Relaxed structures: Fm-3m Na2Te(110) on Fm-3m SrO(100)

3 cells of Na2Te(110) on 8 of SrO(100), with [001] along [011]; the film is strained by +0.8% and −5.0% in the plane and +1.4% along its normal. The learned potential PET-MAD placed the film on the substrate, for up to three pairs of terminations. DFT then relaxed up to 6 Å on each side of the interface, with the rest of the substrate held and the rest of the film rigid, and the same atoms of each slab alone.

The interface (48 Na, 56 O, 56 Sr and 24 Te atoms), relaxed in r2SCAN+rVV10:
184
Lattice="7.2816 0 0 0 14.5632 0 0 0 50.4" pbc="T T F"
Sr 0 0 6.971
Sr 3.64 0 6.971
O 1.819 1.816 7.041
O 5.46 1.816 7.041
Sr 0 3.641 6.971
Sr 3.64 3.641 6.971
O 1.819 5.457 7.041
O 5.46 5.457 7.041
Sr 0 7.282 6.971
Sr 3.64 7.282 6.971
O 1.819 9.098 7.041
O 5.46 9.098 7.041
Sr 0 10.922 6.971
Sr 3.64 10.922 6.971
O 1.819 12.738 7.041
O 5.46 12.738 7.041
O 3.639 0.001 9.522
O 7.28 0.001 9.522
Sr 1.821 1.822 9.521
Sr 5.462 1.822 9.521
O 3.639 3.642 9.522
O 7.28 3.642 9.522
Sr 1.821 5.463 9.521
Sr 5.462 5.463 9.521
O 3.639 7.283 9.522
O 7.28 7.283 9.522
Sr 1.821 9.104 9.521
Sr 5.462 9.104 9.521
O 3.639 10.924 9.522
O 7.28 10.924 9.522
Sr 1.821 12.744 9.521
Sr 5.462 12.744 9.521
Sr 0 0 12.102
Sr 3.641 0 12.102
O 1.82 1.82 12.102
O 5.461 1.82 12.102
Sr 0 3.641 12.102
Sr 3.641 3.641 12.102
O 1.82 5.461 12.102
O 5.461 5.461 12.102
Sr 0 7.282 12.102
Sr 3.641 7.282 12.102
O 1.82 9.102 12.102
O 5.461 9.102 12.102
Sr 0 10.922 12.102
Sr 3.641 10.922 12.102
O 1.82 12.743 12.102
O 5.461 12.743 12.102
O 0 0 14.677
O 3.641 0 14.677
Sr 1.82 1.82 14.677
Sr 5.461 1.82 14.677
O 0 3.641 14.677
O 3.641 3.641 14.677
Sr 1.82 5.461 14.677
Sr 5.461 5.461 14.677
O 0 7.282 14.677
O 3.641 7.282 14.677
Sr 1.82 9.102 14.677
Sr 5.461 9.102 14.677
O 0 10.922 14.677
O 3.641 10.922 14.677
Sr 1.82 12.743 14.677
Sr 5.461 12.743 14.677
Sr 0 0 17.251
Sr 3.641 0 17.251
O 1.82 1.82 17.251
O 5.461 1.82 17.251
Sr 0 3.641 17.251
Sr 3.641 3.641 17.251
O 1.82 5.461 17.251
O 5.461 5.461 17.251
Sr 0 7.282 17.251
Sr 3.641 7.282 17.251
O 1.82 9.102 17.251
O 5.461 9.102 17.251
Sr 0 10.922 17.251
Sr 3.641 10.922 17.251
O 1.82 12.743 17.251
O 5.461 12.743 17.251
O 0.002 0.03 19.834
O 3.642 0.028 19.83
O 0.002 7.25 19.841
O 3.642 7.252 19.835
Sr 1.835 9.109 19.779
Sr 5.45 9.109 19.778
O 0.002 10.92 19.761
O 3.642 10.921 19.793
Sr 1.835 12.733 19.773
Sr 5.449 12.733 19.773
Sr 1.828 1.815 19.877
Sr 5.457 1.815 19.877
O 0.001 3.639 19.935
O 3.642 3.64 19.908
Sr 1.828 5.464 19.881
Sr 5.457 5.464 19.882
O 1.79 9.147 22.198
O 5.497 9.146 22.195
Sr 0.002 10.924 22.232
O 1.789 12.698 22.186
O 5.498 12.699 22.183
Sr 0.003 7.385 22.338
Sr 0.003 14.455 22.326
Sr 3.644 7.396 22.397
Sr 3.644 10.927 22.393
Sr 3.643 14.446 22.387
O 1.785 1.754 22.499
O 5.502 1.753 22.498
Sr 0.002 3.634 22.456
Sr 3.642 3.634 22.514
O 1.785 5.515 22.508
O 5.503 5.516 22.506
Na 1.883 1.34 25.067
Na 5.416 1.339 25.058
Na 1.883 5.872 25.056
Na 5.416 5.873 25.053
Te 3.653 13.335 25.532
Te 3.652 8.411 25.556
Te 3.654 3.605 25.749
Na 1.938 10.867 25.686
Na 5.361 10.867 25.699
Te 0.015 1.189 27.794
Te 0.015 5.997 27.798
Na 5.439 8.349 28.019
Na 1.872 8.351 28.02
Te 0.015 10.875 28.008
Na 1.877 13.397 28.009
Na 5.435 13.399 28.007
Na 1.838 3.595 28.074
Na 5.475 3.595 28.072
Na 1.791 1.165 30.582
Na 5.522 1.165 30.584
Te 3.657 3.592 30.582
Na 1.791 6.02 30.582
Na 5.522 6.019 30.584
Te 3.657 8.446 30.582
Na 1.791 10.874 30.582
Na 5.522 10.874 30.584
Te 3.657 13.301 30.582
Te 0.017 1.165 33.171
Na 1.881 3.592 33.172
Na 5.432 3.592 33.17
Te 0.017 6.019 33.171
Na 1.881 8.447 33.172
Na 5.432 8.447 33.17
Te 0.017 10.873 33.171
Na 1.881 13.301 33.172
Na 5.432 13.301 33.17
Na 1.791 1.165 35.759
Na 5.522 1.165 35.761
Te 3.657 3.592 35.759
Na 1.791 6.02 35.759
Na 5.522 6.019 35.761
Te 3.657 8.446 35.759
Na 1.791 10.874 35.759
Na 5.522 10.874 35.761
Te 3.657 13.301 35.759
Te 0.017 1.165 38.348
Na 1.881 3.592 38.349
Na 5.432 3.592 38.347
Te 0.017 6.019 38.348
Na 1.881 8.447 38.349
Na 5.432 8.447 38.347
Te 0.017 10.873 38.348
Na 1.881 13.301 38.349
Na 5.432 13.301 38.347
Na 1.756 1.164 40.93
Na 5.544 1.164 40.927
Na 1.756 6.019 40.93
Na 5.544 6.018 40.927
Na 1.756 10.873 40.93
Na 5.544 10.873 40.927
Te 3.652 3.592 40.991
Te 3.652 8.447 40.991
Te 3.652 13.301 40.991
Na 1.7 3.595 43.422
Na 5.591 3.596 43.423
Na 1.7 8.449 43.422
Na 5.591 8.451 43.423
Na 1.7 13.304 43.422
Na 5.591 13.305 43.423
Te 0.006 1.168 43.481
Te 0.006 6.022 43.481
Te 0.006 10.877 43.481

The strained slab of Fm-3m Na2Te(110) alone (48 Na and 24 Te atoms), relaxed in r2SCAN+rVV10:
72
Lattice="7.2816 0 0 0 14.5632 0 0 0 32" pbc="T T F"
Na 1.952 1.161 7.03
Na 5.38 1.16 7.031
Te 3.667 3.587 6.978
Na 1.951 6.014 7.029
Na 5.38 6.015 7.03
Te 3.666 8.442 6.971
Na 1.949 10.869 7.021
Na 5.379 10.869 7.034
Te 3.666 13.296 6.971
Te 0.029 1.158 9.488
Na 1.918 3.586 9.532
Na 5.422 3.586 9.53
Te 0.029 6.014 9.488
Na 1.921 8.441 9.527
Na 5.419 8.44 9.526
Te 0.029 10.867 9.486
Na 1.921 13.293 9.528
Na 5.419 13.295 9.526
Na 1.808 1.158 12.119
Na 5.539 1.158 12.121
Te 3.675 3.585 12.12
Na 1.808 6.013 12.119
Na 5.539 6.012 12.121
Te 3.675 8.439 12.12
Na 1.808 10.867 12.119
Na 5.539 10.867 12.121
Te 3.675 13.294 12.12
Te 0.034 1.158 14.709
Na 1.898 3.585 14.71
Na 5.449 3.586 14.708
Te 0.034 6.012 14.709
Na 1.898 8.44 14.71
Na 5.449 8.44 14.708
Te 0.034 10.867 14.709
Na 1.898 13.294 14.71
Na 5.449 13.294 14.708
Na 1.808 1.158 17.296
Na 5.539 1.158 17.298
Te 3.675 3.585 17.297
Na 1.808 6.013 17.296
Na 5.539 6.012 17.298
Te 3.675 8.439 17.297
Na 1.808 10.867 17.296
Na 5.539 10.867 17.298
Te 3.675 13.294 17.297
Te 0.034 1.158 19.886
Na 1.898 3.585 19.887
Na 5.449 3.586 19.885
Te 0.034 6.012 19.886
Na 1.898 8.44 19.887
Na 5.449 8.44 19.885
Te 0.034 10.867 19.886
Na 1.898 13.294 19.887
Na 5.449 13.294 19.885
Na 1.773 1.157 22.468
Na 5.561 1.157 22.464
Te 3.669 3.585 22.529
Na 1.773 6.012 22.468
Na 5.561 6.011 22.464
Te 3.669 8.44 22.529
Na 1.773 10.866 22.468
Na 5.561 10.866 22.464
Te 3.669 13.294 22.529
Te 0.024 1.161 25.019
Na 1.717 3.588 24.96
Na 5.608 3.589 24.961
Te 0.024 6.015 25.019
Na 1.717 8.442 24.96
Na 5.608 8.444 24.961
Te 0.024 10.87 25.019
Na 1.717 13.297 24.96
Na 5.608 13.298 24.961
